Relaxed structures from a DFT study of interstitial Li at the inversion domain boundary of the type IDB* on (10-10) in ZnO (P63mc)

They can include metastable forms and reference structures, such as a clean host or a free molecule. Learned potentials proposed many of the starting structures, and made any amorphous part.

A guest at one site (LiO144Zn144, charge +1), relaxed in r2SCAN:
289
Lattice="9.7068 0 0 0 10.4233 0 0 0 33.7427" pbc="T T T"
Zn 3.239 5.207 0.85
Zn 6.47 5.214 0.838
Zn 9.702 5.207 0.85
Zn 6.47 0.002 0.891
O 0 3.228 0.877
O 3.234 3.228 0.877
O 6.47 3.235 0.852
O 0 8.439 0.873
O 3.234 8.439 0.873
O 6.47 8.45 0.877
Zn 3.238 10.415 0.865
Zn 9.703 10.415 0.865
O 1.617 0.609 1.822
O 4.842 0.617 1.845
O 8.099 0.617 1.845
Zn 1.617 2.583 1.779
Zn 4.863 2.59 1.758
Zn 8.077 2.59 1.758
O 1.617 5.823 1.798
O 4.857 5.844 1.792
O 8.084 5.844 1.792
Zn 1.617 7.8 1.776
Zn 4.854 7.824 1.79
Zn 8.087 7.824 1.79
O 4.902 3.237 3.641
O 8.039 3.237 3.641
Zn 1.617 5.165 3.634
Zn 4.888 5.218 3.636
Zn 8.053 5.218 3.636
Zn 4.818 0 3.71
Zn 8.123 0 3.71
O 1.617 3.181 3.686
O 1.617 8.419 3.668
O 4.844 8.443 3.681
O 8.097 8.443 3.681
Zn 1.617 10.388 3.661
Zn 3.316 2.639 4.517
Zn 9.625 2.639 4.517
O 6.471 0.59 4.623
Zn 6.471 2.557 4.607
O 3.237 5.784 4.574
O 6.471 5.829 4.629
O 9.704 5.784 4.574
Zn 0 7.762 4.56
Zn 3.234 7.763 4.56
Zn 6.471 7.81 4.591
O 0.054 0.644 4.701
O 3.18 0.644 4.701
Li 1.617 1.643 5.994
Zn 3.306 5.208 6.425
Zn 9.635 5.208 6.425
O 0.076 3.163 6.454
O 3.159 3.163 6.454
O 6.471 3.169 6.481
Zn 6.471 5.147 6.49
O 3.237 8.285 6.469
O 9.704 8.285 6.469
O 6.471 8.411 6.473
Zn 6.471 10.394 6.502
Zn 3.293 10.252 6.556
Zn 9.648 10.252 6.556
O 1.617 0.409 7.358
O 4.857 0.555 7.416
O 8.084 0.555 7.416
Zn 4.813 2.58 7.372
Zn 8.128 2.58 7.372
O 4.863 5.748 7.418
O 8.078 5.749 7.418
Zn 1.617 7.769 7.406
Zn 4.885 7.777 7.402
Zn 8.056 7.777 7.402
O 1.617 5.546 7.461
Zn 1.617 3.434 7.686
Zn 1.617 0.68 9.274
O 4.843 2.657 9.337
O 8.098 2.657 9.337
O 1.617 7.837 9.338
Zn 4.852 0.629 9.397
Zn 8.089 0.629 9.397
O 1.617 2.696 9.416
Zn 4.854 5.83 9.402
Zn 8.088 5.83 9.402
O 4.849 7.858 9.354
O 8.093 7.858 9.354
Zn 1.617 5.862 9.48
O 0.029 0.047 10.256
O 3.206 0.047 10.256
O 6.471 0.022 10.286
Zn 3.275 3.249 10.341
Zn 6.471 3.249 10.26
Zn 9.666 3.249 10.341
O 3.245 5.228 10.309
O 6.471 5.228 10.291
O 9.696 5.228 10.309
Zn 0.001 8.494 10.268
Zn 3.234 8.494 10.268
Zn 6.471 8.465 10.279
O 6.471 2.636 12.132
O 6.471 7.843 12.141
O 0.002 7.855 12.128
O 3.233 7.855 12.128
Zn 0.009 0.647 12.156
Zn 3.226 0.647 12.156
Zn 6.471 0.66 12.171
O 3.239 2.623 12.179
O 9.703 2.623 12.179
Zn 3.242 5.883 12.192
Zn 6.471 5.869 12.175
Zn 9.7 5.882 12.192
O 1.617 0.022 13.083
O 4.849 0.026 13.072
O 8.093 0.026 13.072
Zn 1.617 3.262 13.108
Zn 4.865 3.257 13.103
Zn 8.076 3.257 13.103
O 1.617 5.241 13.085
O 4.856 5.236 13.089
O 8.086 5.236 13.089
Zn 1.617 8.47 13.089
Zn 4.853 8.472 13.084
Zn 8.089 8.471 13.084
O 1.618 7.84 14.944
O 4.852 7.843 14.941
O 8.09 7.843 14.941
Zn 4.851 0.65 14.956
Zn 8.091 0.65 14.956
Zn 1.618 0.653 14.962
O 1.618 2.63 14.96
O 4.857 2.628 14.956
O 8.085 2.627 14.956
Zn 1.618 5.864 14.97
Zn 4.855 5.866 14.97
Zn 8.087 5.866 14.97
O -0.001 0.023 15.88
O 3.236 0.023 15.88
O 6.471 0.023 15.876
Zn 3.238 3.257 15.896
Zn 6.471 3.257 15.901
Zn 9.704 3.256 15.896
O 3.236 5.235 15.885
O 6.471 5.235 15.887
O 9.705 5.235 15.884
Zn 0 8.47 15.889
Zn 3.235 8.47 15.889
Zn 6.471 8.469 15.886
O 0 7.843 17.748
O 3.235 7.843 17.748
O 6.471 7.844 17.746
Zn -0.001 0.653 17.757
Zn 3.236 0.653 17.757
Zn 6.471 0.651 17.754
O 3.236 2.631 17.755
O 6.471 2.629 17.757
O 9.706 2.631 17.755
Zn 0 5.865 17.761
Zn 3.236 5.865 17.761
Zn 6.471 5.867 17.763
O 1.618 0.027 18.682
O 4.854 0.027 18.682
O 8.088 0.027 18.682
Zn 1.618 3.261 18.689
Zn 4.853 3.261 18.692
Zn 8.089 3.261 18.692
O 1.618 5.239 18.684
O 4.853 5.239 18.685
O 8.089 5.239 18.685
Zn 1.618 8.473 18.686
Zn 4.853 8.473 18.686
Zn 8.089 8.473 18.686
Zn 1.617 0.66 20.555
Zn 4.853 0.659 20.554
Zn 8.088 0.659 20.554
O 1.617 2.638 20.554
O 4.853 2.638 20.555
O 8.089 2.638 20.555
Zn 1.617 5.872 20.556
Zn 4.853 5.872 20.557
Zn 8.089 5.872 20.557
O 1.617 7.85 20.551
O 4.853 7.85 20.551
O 8.089 7.85 20.551
O 0 0.036 21.483
O 3.235 0.036 21.483
O 6.471 0.036 21.483
Zn 0 3.274 21.48
Zn 3.235 3.274 21.48
Zn 6.471 3.274 21.48
O 0 5.248 21.483
O 3.235 5.248 21.483
O 6.471 5.248 21.483
Zn 0 8.486 21.478
Zn 3.235 8.486 21.477
Zn 6.471 8.485 21.478
O 0 7.857 23.35
O 3.235 7.857 23.35
O 6.471 7.857 23.35
Zn 0 0.664 23.358
Zn 3.235 0.664 23.358
Zn 6.471 0.665 23.358
O 0 2.644 23.351
O 3.235 2.644 23.351
O 6.471 2.644 23.351
Zn 0 5.877 23.358
Zn 3.235 5.877 23.358
Zn 6.471 5.877 23.358
O 1.617 0.066 24.272
O 4.853 0.066 24.271
O 8.089 0.066 24.271
Zn 1.617 3.248 24.257
Zn 4.853 3.248 24.257
Zn 8.089 3.248 24.257
O 1.617 5.276 24.268
O 4.853 5.276 24.269
O 8.089 5.276 24.269
Zn 1.617 8.461 24.257
Zn 4.853 8.461 24.257
Zn 8.089 8.461 24.257
Zn 1.617 0.036 26.236
Zn 4.853 0.036 26.235
Zn 8.088 0.037 26.235
O 1.617 3.22 26.229
O 4.853 3.22 26.229
O 8.089 3.22 26.229
Zn 1.617 5.249 26.231
Zn 4.853 5.249 26.232
Zn 8.089 5.249 26.232
O 1.617 8.432 26.229
O 4.853 8.432 26.229
O 8.088 8.432 26.229
Zn 0 2.616 27.13
Zn 3.235 2.616 27.13
Zn 6.471 2.617 27.13
O 0 5.849 27.148
O 3.235 5.849 27.148
O 6.471 5.849 27.147
Zn -0.001 7.83 27.132
Zn 3.235 7.829 27.132
Zn 6.471 7.829 27.131
O -0.001 0.636 27.154
O 3.235 0.636 27.154
O 6.471 0.637 27.153
Zn 3.236 0.001 29.017
Zn 6.471 0.001 29.015
Zn 9.705 0.001 29.017
O 0 3.238 29.016
O 3.234 3.238 29.016
O 6.471 3.238 29.016
Zn 0 5.213 29.008
Zn 3.234 5.213 29.008
Zn 6.471 5.213 29.008
O -0.001 8.451 29.018
O 3.235 8.451 29.018
O 6.471 8.451 29.017
Zn 1.617 2.61 29.933
Zn 4.851 2.61 29.93
Zn 8.09 2.61 29.93
O 1.617 5.845 29.945
O 4.852 5.846 29.942
O 8.089 5.846 29.942
Zn 1.617 7.824 29.934
Zn 4.853 7.824 29.934
Zn 8.088 7.824 29.935
O 1.617 0.632 29.954
O 4.854 0.632 29.956
O 8.087 0.632 29.956
Zn 1.617 0.002 31.809
Zn 4.856 0.003 31.812
Zn 8.085 0.003 31.812
O 1.617 3.236 31.817
O 4.85 3.237 31.813
O 8.091 3.237 31.813
Zn 1.617 5.214 31.798
Zn 4.852 5.215 31.795
Zn 8.089 5.215 31.795
O 1.617 8.449 31.818
O 4.853 8.45 31.817
O 8.088 8.45 31.817
Zn 0 2.606 32.73
Zn 3.234 2.606 32.729
Zn 6.47 2.602 32.714
O 3.235 5.839 32.744
O 6.47 5.846 32.735
O 9.706 5.839 32.744
Zn 3.236 7.817 32.73
Zn 6.47 7.824 32.734
Zn 9.705 7.817 32.73
O 3.236 0.629 32.759
O 6.47 0.626 32.774
O 9.705 0.629 32.759

A guest at one site (LiO144Zn144, charge +1), relaxed in r2SCAN:
289
Lattice="9.7068 0 0 0 10.4233 0 0 0 33.7427" pbc="T T T"
Zn 0.004 5.215 0.846
Zn 3.236 5.216 0.849
Zn 6.473 5.219 0.849
Zn 3.238 0.002 0.85
Zn 6.478 0.006 0.854
Zn 9.701 0.006 0.851
O 0.01 3.238 0.877
O 3.237 3.239 0.874
O 6.465 3.241 0.873
O 3.236 8.448 0.87
O 0.003 8.453 0.868
O 6.476 8.453 0.87
O 1.617 0.634 1.79
O 4.857 0.632 1.796
O 8.091 0.632 1.815
Zn 1.628 2.611 1.8
Zn 4.85 2.608 1.794
Zn 8.088 2.609 1.773
O 1.619 5.838 1.804
O 4.853 5.842 1.798
O 8.094 5.85 1.786
Zn 1.616 7.816 1.78
Zn 4.858 7.82 1.777
Zn 8.094 7.827 1.788
Zn 4.864 0.006 3.642
Zn 1.603 5.188 3.646
Zn 4.862 5.188 3.638
Zn 8.101 5.218 3.632
Zn 1.602 10.418 3.627
Zn 8.092 0.012 3.674
O 1.639 3.214 3.701
O 4.839 3.216 3.689
O 8.086 3.241 3.653
O 1.627 8.44 3.67
O 4.847 8.451 3.665
O 8.099 8.46 3.671
O 6.473 5.872 4.55
Zn 3.245 7.744 4.531
O 0.012 0.62 4.624
O 3.231 0.613 4.579
O 6.465 0.635 4.622
Zn 6.473 2.613 4.583
Zn 9.696 2.592 4.554
O 3.237 5.778 4.598
O 0.002 5.855 4.594
Zn 0.004 7.835 4.594
Zn 6.471 7.85 4.576
Zn 3.248 2.596 4.66
Zn 3.119 10.211 6.305
O 6.546 3.309 6.424
O 9.647 3.258 6.426
Zn 9.677 5.24 6.449
Zn 6.56 5.363 6.403
O 3.209 8.272 6.45
Zn 0.046 0.039 6.504
Zn 6.464 0.052 6.483
Zn 3.197 5.255 6.461
O 6.497 8.442 6.464
O 0.03 8.479 6.484
O 3.259 3.151 6.588
O 8.1 0.601 7.405
O 1.724 0.678 7.396
Zn 8.07 2.629 7.388
Zn 1.486 2.781 7.396
O 1.595 5.737 7.428
O 8.115 5.872 7.411
Zn 1.585 7.767 7.405
Zn 8.111 7.901 7.405
O 4.748 0.148 7.475
Zn 5.007 3.472 7.548
O 4.88 5.478 7.46
Zn 4.859 8.333 7.491
Li 3.538 1.614 7.778
O 4.797 2.573 9.256
O 1.622 2.669 9.345
Zn 4.944 0.534 9.409
Zn 1.599 0.632 9.391
Zn 8.114 0.637 9.378
O 8.07 2.665 9.353
Zn 1.617 5.827 9.407
Zn 8.079 5.848 9.379
Zn 4.853 5.93 9.373
O 1.626 7.856 9.362
O 4.863 7.906 9.366
O 8.098 7.878 9.369
O 0.012 0.023 10.287
O 6.531 0.016 10.325
O 3.247 0.053 10.271
Zn 6.439 3.241 10.273
Zn 3.234 3.274 10.304
Zn 9.69 3.263 10.287
O 3.257 5.242 10.281
O 6.451 5.222 10.266
O 9.695 5.237 10.288
Zn 0.01 8.46 10.293
Zn 3.217 8.491 10.299
Zn 6.508 8.457 10.323
O 3.237 2.634 12.141
O 6.453 2.634 12.129
O 9.704 2.628 12.141
O 3.239 7.849 12.146
Zn 0.004 0.653 12.18
Zn 3.24 0.659 12.171
Zn 6.483 0.662 12.208
Zn 6.468 5.849 12.163
Zn 3.237 5.874 12.173
Zn 9.702 5.87 12.176
O 0.003 7.844 12.154
O 6.472 7.826 12.165
O 1.626 0.023 13.079
O 4.855 0.021 13.082
O 8.1 0.018 13.094
Zn 1.612 3.257 13.093
Zn 4.848 3.261 13.105
Zn 8.083 3.253 13.086
O 1.619 5.234 13.075
O 4.85 5.234 13.083
O 8.085 5.228 13.078
Zn 1.62 8.468 13.102
Zn 4.855 8.465 13.104
Zn 8.093 8.461 13.106
O 1.617 2.625 14.943
O 4.852 2.622 14.949
O 8.085 2.624 14.939
Zn 1.62 0.647 14.966
Zn 4.852 0.644 14.971
Zn 8.093 0.647 14.978
Zn 1.617 5.857 14.964
Zn 4.853 5.86 14.969
Zn 8.086 5.855 14.964
O 1.619 7.834 14.951
O 4.853 7.837 14.954
O 8.09 7.832 14.956
O 0.005 0.016 15.884
O 3.235 0.016 15.883
O 6.472 0.016 15.883
Zn 3.233 3.251 15.895
Zn 6.471 3.25 15.895
Zn 9.704 3.25 15.89
O -0.001 5.227 15.878
O 3.234 5.228 15.88
O 6.47 5.227 15.882
Zn 0.002 8.461 15.899
Zn 3.235 8.462 15.9
Zn 6.472 8.462 15.9
O 3.234 2.622 17.749
O 6.471 2.622 17.749
O 9.705 2.623 17.745
Zn 0.001 0.645 17.765
Zn 3.235 0.645 17.764
Zn 6.471 0.644 17.764
Zn -0.001 5.855 17.759
Zn 3.235 5.856 17.761
Zn 6.471 5.856 17.762
O 0 7.833 17.753
O 3.235 7.833 17.754
O 6.471 7.833 17.754
O 1.618 0.017 18.684
O 4.853 0.017 18.683
O 8.09 0.017 18.682
Zn 1.616 3.252 18.69
Zn 4.853 3.252 18.69
Zn 8.089 3.252 18.69
O 1.617 5.229 18.681
O 4.853 5.229 18.681
O 8.089 5.229 18.681
Zn 1.617 8.463 18.694
Zn 4.853 8.463 18.693
Zn 8.089 8.463 18.693
Zn 1.618 0.649 20.56
Zn 4.853 0.649 20.559
Zn 8.089 0.649 20.558
O 1.617 2.627 20.55
O 4.853 2.627 20.551
O 8.089 2.627 20.55
Zn 1.617 5.86 20.557
Zn 4.853 5.86 20.557
Zn 8.089 5.86 20.557
O 1.618 7.838 20.553
O 4.853 7.838 20.553
O 8.089 7.838 20.553
O 0 0.024 21.481
O 3.236 0.024 21.481
O 6.471 0.024 21.481
Zn -0.001 3.262 21.481
Zn 3.235 3.262 21.48
Zn 6.471 3.262 21.48
O 0 5.236 21.48
O 3.235 5.236 21.48
O 6.471 5.236 21.479
Zn 0 8.474 21.482
Zn 3.235 8.474 21.482
Zn 6.471 8.474 21.482
O 0 2.632 23.348
O 3.235 2.632 23.348
O 6.471 2.632 23.348
O 0 7.844 23.35
O 3.236 7.844 23.35
O 6.471 7.844 23.349
Zn 0 0.653 23.36
Zn 3.236 0.653 23.36
Zn 6.471 0.653 23.359
Zn 0 5.864 23.358
Zn 3.236 5.864 23.358
Zn 6.471 5.864 23.358
O 1.618 0.052 24.267
O 4.854 0.052 24.266
O 8.089 0.052 24.267
Zn 1.618 3.236 24.259
Zn 4.853 3.235 24.259
Zn 8.089 3.235 24.259
O 1.618 5.263 24.265
O 4.853 5.263 24.265
O 8.089 5.263 24.266
Zn 1.618 8.447 24.26
Zn 4.854 8.447 24.259
Zn 8.089 8.447 24.26
Zn 1.619 0.027 26.234
Zn 4.854 0.027 26.233
Zn 8.09 0.027 26.233
O 1.618 3.211 26.227
O 4.854 3.211 26.227
O 8.09 3.211 26.227
Zn 1.618 5.239 26.232
Zn 4.854 5.239 26.232
Zn 8.089 5.239 26.232
O 1.619 8.423 26.228
O 4.854 8.423 26.227
O 8.089 8.423 26.228
O 0.001 0.63 27.145
O 3.236 0.63 27.145
O 6.472 0.631 27.145
Zn 0 2.61 27.134
Zn 3.236 2.61 27.133
Zn 6.472 2.61 27.134
O 0 5.842 27.144
O 3.236 5.842 27.143
O 6.472 5.842 27.144
Zn 0.001 7.821 27.133
Zn 3.236 7.822 27.133
Zn 6.472 7.821 27.133
Zn 0.001 -0.001 29.011
Zn 3.237 -0.001 29.012
Zn 6.472 -0.001 29.011
O 0.001 3.236 29.014
O 3.237 3.236 29.013
O 6.473 3.236 29.015
Zn 0.001 5.21 29.01
Zn 3.237 5.21 29.009
Zn 6.472 5.21 29.01
O 0.001 8.449 29.013
O 3.237 8.449 29.013
O 6.472 8.448 29.013
O 1.619 0.633 29.942
O 4.855 0.633 29.943
O 8.09 0.634 29.941
Zn 1.619 2.611 29.935
Zn 4.854 2.611 29.935
Zn 8.09 2.612 29.937
O 1.619 5.845 29.939
O 4.854 5.845 29.94
O 8.09 5.845 29.941
Zn 1.619 7.823 29.933
Zn 4.855 7.823 29.935
Zn 8.09 7.823 29.934
Zn 1.618 0.007 31.801
Zn 4.856 0.007 31.801
Zn 8.09 0.007 31.799
O 1.62 3.241 31.813
O 4.853 3.241 31.813
O 8.091 3.241 31.817
Zn 1.62 5.217 31.796
Zn 4.854 5.218 31.798
Zn 8.09 5.218 31.799
O 1.619 8.454 31.811
O 4.856 8.453 31.813
O 8.091 8.453 31.811
O -0.001 0.637 32.742
O 3.237 0.635 32.742
O 6.474 0.636 32.745
Zn 0.004 2.614 32.735
Zn 3.237 2.613 32.734
Zn 6.47 2.614 32.732
O 0.003 5.847 32.738
O 3.236 5.847 32.741
O 6.472 5.848 32.739
Zn 0.001 7.825 32.729
Zn 3.237 7.825 32.729
Zn 6.474 7.825 32.73

A guest at one site (LiO144Zn144, charge +1), relaxed in r2SCAN:
289
Lattice="9.7068 0 0 0 10.4233 0 0 0 33.7427" pbc="T T T"
O 0.077 3.216 0.825
O 3.159 3.216 0.825
O 6.472 3.173 0.866
Zn 6.472 5.147 0.875
O 3.24 8.348 0.875
O 9.704 8.349 0.875
O 6.472 8.423 0.866
Zn 3.241 10.327 0.883
Zn 9.702 10.327 0.883
Zn 6.472 10.404 0.88
Zn 3.347 5.257 0.951
Zn 9.596 5.257 0.951
O 1.618 0.525 1.814
O 4.837 0.598 1.797
O 8.106 0.598 1.797
Zn 4.821 2.574 1.788
Zn 8.122 2.574 1.788
O 1.618 5.74 1.773
Zn 1.618 7.744 1.821
Zn 4.88 7.809 1.836
Zn 8.063 7.809 1.836
Zn 1.618 2.461 1.92
O 4.914 5.823 1.86
O 8.029 5.823 1.861
O 4.843 3.199 3.648
O 8.101 3.199 3.648
O 1.618 3.193 3.701
Zn 1.618 5.171 3.692
Zn 4.867 5.174 3.738
Zn 8.076 5.174 3.738
O 1.618 8.38 3.671
O 4.856 8.427 3.687
O 8.088 8.427 3.687
Zn 1.618 10.352 3.717
Zn 4.853 10.406 3.689
Zn 8.09 10.406 3.69
O 0.005 0.596 4.608
O 3.232 0.596 4.608
O 6.472 0.609 4.601
Zn 3.248 2.568 4.635
Zn 6.472 2.58 4.595
Zn 9.695 2.568 4.635
O 0.005 5.806 4.607
O 3.231 5.806 4.607
O 6.472 5.821 4.642
Zn 3.242 7.781 4.625
Zn 6.472 7.797 4.633
Zn 9.701 7.781 4.625
Zn 6.472 0 6.5
O 3.239 3.227 6.476
O 6.472 3.224 6.453
O 9.704 3.227 6.476
Zn 0.003 5.208 6.512
Zn 3.234 5.208 6.511
Zn 6.472 5.204 6.533
O 0.001 8.435 6.474
O 3.236 8.435 6.474
O 6.472 8.444 6.483
Zn -0.001 10.415 6.509
Zn 3.237 10.415 6.509
O 1.618 0.603 7.398
O 4.855 0.605 7.397
O 8.089 0.605 7.397
Zn 1.618 2.632 7.4
Zn 4.86 2.633 7.398
Zn 8.083 2.633 7.398
O 1.618 5.815 7.403
O 4.849 5.816 7.407
O 8.094 5.816 7.407
Zn 1.618 7.845 7.403
Zn 4.854 7.847 7.406
Zn 8.09 7.847 7.406
Zn 1.618 0.645 9.38
Zn 4.854 0.645 9.379
Zn 8.089 0.645 9.379
O 1.618 2.672 9.355
O 4.856 2.673 9.353
O 8.088 2.673 9.353
Zn 1.618 5.857 9.385
Zn 4.852 5.859 9.389
Zn 8.091 5.859 9.389
O 1.618 7.884 9.358
O 4.853 7.885 9.36
O 8.09 7.885 9.36
O 0 0.042 10.278
O 3.237 0.042 10.278
O 6.472 0.042 10.279
Zn 0 3.272 10.276
Zn 3.237 3.272 10.276
Zn 6.472 3.273 10.279
O 0.002 5.251 10.283
O 3.235 5.251 10.283
O 6.472 5.253 10.281
Zn 0.001 8.486 10.281
Zn 3.235 8.486 10.281
Zn 6.472 8.486 10.281
O 0 2.646 12.143
O 3.236 2.646 12.143
O 6.472 2.646 12.145
O 0.001 7.858 12.146
O 3.236 7.858 12.146
O 6.472 7.858 12.146
Zn 0 0.672 12.16
Zn 3.236 0.672 12.16
Zn 6.472 0.672 12.16
Zn 0.001 5.883 12.163
Zn 3.236 5.883 12.163
Zn 6.472 5.884 12.162
O 1.618 0.037 13.076
O 4.854 0.037 13.076
O 8.09 0.037 13.076
Zn 1.618 3.269 13.081
Zn 4.854 3.27 13.082
Zn 8.09 3.27 13.082
O 1.618 5.247 13.078
O 4.854 5.248 13.078
O 8.089 5.248 13.077
Zn 1.618 8.482 13.083
Zn 4.854 8.482 13.083
Zn 8.09 8.482 13.083
Zn 1.618 0.661 14.95
Zn 4.854 0.661 14.95
Zn 8.089 0.661 14.95
O 1.618 2.639 14.945
O 4.854 2.639 14.945
O 8.089 2.639 14.945
O 1.618 7.85 14.946
O 4.854 7.85 14.946
O 8.089 7.85 14.946
Zn 1.618 5.873 14.951
Zn 4.854 5.873 14.951
Zn 8.089 5.873 14.951
O 0 0.032 15.877
O 3.236 0.032 15.877
O 6.472 0.032 15.878
Zn 0.001 3.265 15.879
Zn 3.236 3.265 15.879
Zn 6.472 3.265 15.88
O 0 5.243 15.878
O 3.236 5.243 15.878
O 6.472 5.243 15.878
Zn 0 8.477 15.88
Zn 3.236 8.477 15.88
Zn 6.472 8.477 15.88
Zn 0 0.66 17.745
Zn 3.236 0.659 17.745
Zn 6.472 0.66 17.745
O 0 2.637 17.747
O 3.236 2.637 17.747
O 6.472 2.637 17.747
Zn 0.001 5.871 17.745
Zn 3.236 5.871 17.745
Zn 6.472 5.871 17.745
O 0.001 7.849 17.747
O 3.236 7.849 17.747
O 6.472 7.849 17.747
O 1.618 0.033 18.679
O 4.854 0.033 18.679
O 8.089 0.033 18.679
Zn 1.618 3.267 18.674
Zn 4.854 3.266 18.675
Zn 8.089 3.266 18.675
O 1.618 5.244 18.678
O 4.854 5.244 18.678
O 8.09 5.244 18.678
Zn 1.618 8.478 18.674
Zn 4.854 8.479 18.674
Zn 8.09 8.479 18.674
Zn 1.618 0.663 20.542
Zn 4.854 0.663 20.543
Zn 8.09 0.663 20.543
O 1.618 2.641 20.548
O 4.854 2.642 20.549
O 8.09 2.642 20.549
Zn 1.618 5.875 20.542
Zn 4.853 5.875 20.54
Zn 8.09 5.875 20.54
O 1.618 7.853 20.548
O 4.854 7.853 20.547
O 8.09 7.853 20.547
O 0.001 0.039 21.48
O 3.236 0.039 21.48
O 6.472 0.04 21.48
Zn 0.001 3.277 21.465
Zn 3.236 3.277 21.465
Zn 6.472 3.276 21.466
O 0 5.251 21.478
O 3.236 5.251 21.478
O 6.472 5.25 21.475
Zn 0 8.488 21.464
Zn 3.236 8.488 21.464
Zn 6.472 8.489 21.462
Zn 0.001 0.666 23.346
Zn 3.235 0.666 23.346
Zn 6.472 0.666 23.347
O 0.002 2.645 23.345
O 3.234 2.645 23.345
O 6.472 2.645 23.347
Zn 0 5.878 23.344
Zn 3.237 5.878 23.344
Zn 6.472 5.878 23.34
O 0 7.858 23.345
O 3.237 7.858 23.345
O 6.472 7.858 23.342
Zn 1.618 3.249 24.246
Zn 4.852 3.247 24.244
Zn 8.092 3.246 24.244
Zn 1.618 8.462 24.241
Zn 4.855 8.464 24.24
Zn 8.088 8.464 24.24
O 1.618 0.066 24.27
O 4.853 0.068 24.27
O 8.09 0.068 24.27
O 1.618 5.276 24.263
O 4.856 5.274 24.262
O 8.087 5.274 24.262
Zn 1.618 0.027 26.225
Zn 4.852 0.028 26.225
Zn 8.091 0.028 26.225
O 1.618 3.215 26.23
O 4.848 3.208 26.227
O 8.096 3.208 26.227
Zn 1.618 5.245 26.216
Zn 4.862 5.239 26.214
Zn 8.081 5.239 26.214
O 1.618 8.421 26.223
O 4.857 8.422 26.221
O 8.086 8.422 26.221
Zn 0.006 2.601 27.125
Zn 3.231 2.601 27.125
Zn 6.472 2.598 27.106
O 3.243 5.835 27.134
O 9.701 5.835 27.134
Zn 3.24 7.816 27.11
Zn 6.472 7.811 27.116
Zn 9.704 7.816 27.11
O 0.002 0.622 27.156
O 3.235 0.622 27.156
O 6.472 0.618 27.154
O 6.472 5.83 27.157
O 0.011 3.197 29.036
O 3.225 3.197 29.036
O 6.472 3.206 29.002
Zn 3.261 5.168 28.969
Zn 6.472 5.18 29.01
Zn 9.683 5.168 28.969
O 3.245 8.427 29.006
O 6.472 8.408 29.016
O 9.698 8.427 29.006
Zn 0.002 10.402 29.009
Zn 3.235 10.402 29.009
Zn 6.472 10.381 29.001
Zn 4.865 2.559 29.909
Zn 8.078 2.559 29.909
O 1.618 5.824 29.859
Zn 1.618 7.81 29.89
Zn 4.853 7.774 29.923
Zn 8.091 7.774 29.923
O 1.618 0.601 29.974
O 4.857 0.584 29.955
O 8.086 0.584 29.955
Zn 1.618 2.579 29.976
O 4.848 5.794 29.957
O 8.096 5.794 29.957
Zn 1.619 5.257 31.668
O 4.871 3.181 31.797
O 8.072 3.181 31.797
Zn 4.849 5.16 31.811
Zn 8.095 5.16 31.811
O 1.618 8.344 31.804
O 4.85 8.359 31.817
O 8.094 8.359 31.817
Zn 1.618 10.321 31.804
Zn 4.871 10.331 31.796
Zn 8.073 10.331 31.796
O 1.618 3.219 31.907
O 3.24 0.518 32.749
O 9.704 0.518 32.749
O 6.472 0.566 32.742
Zn 3.323 2.454 32.689
Zn 6.472 2.54 32.737
Zn 9.621 2.454 32.689
Zn 0 7.736 32.744
Zn 3.237 7.736 32.744
O 0.037 5.732 32.773
O 3.2 5.732 32.773
O 6.472 5.774 32.757
Zn 6.472 7.756 32.754
Li 1.618 3.934 33.678
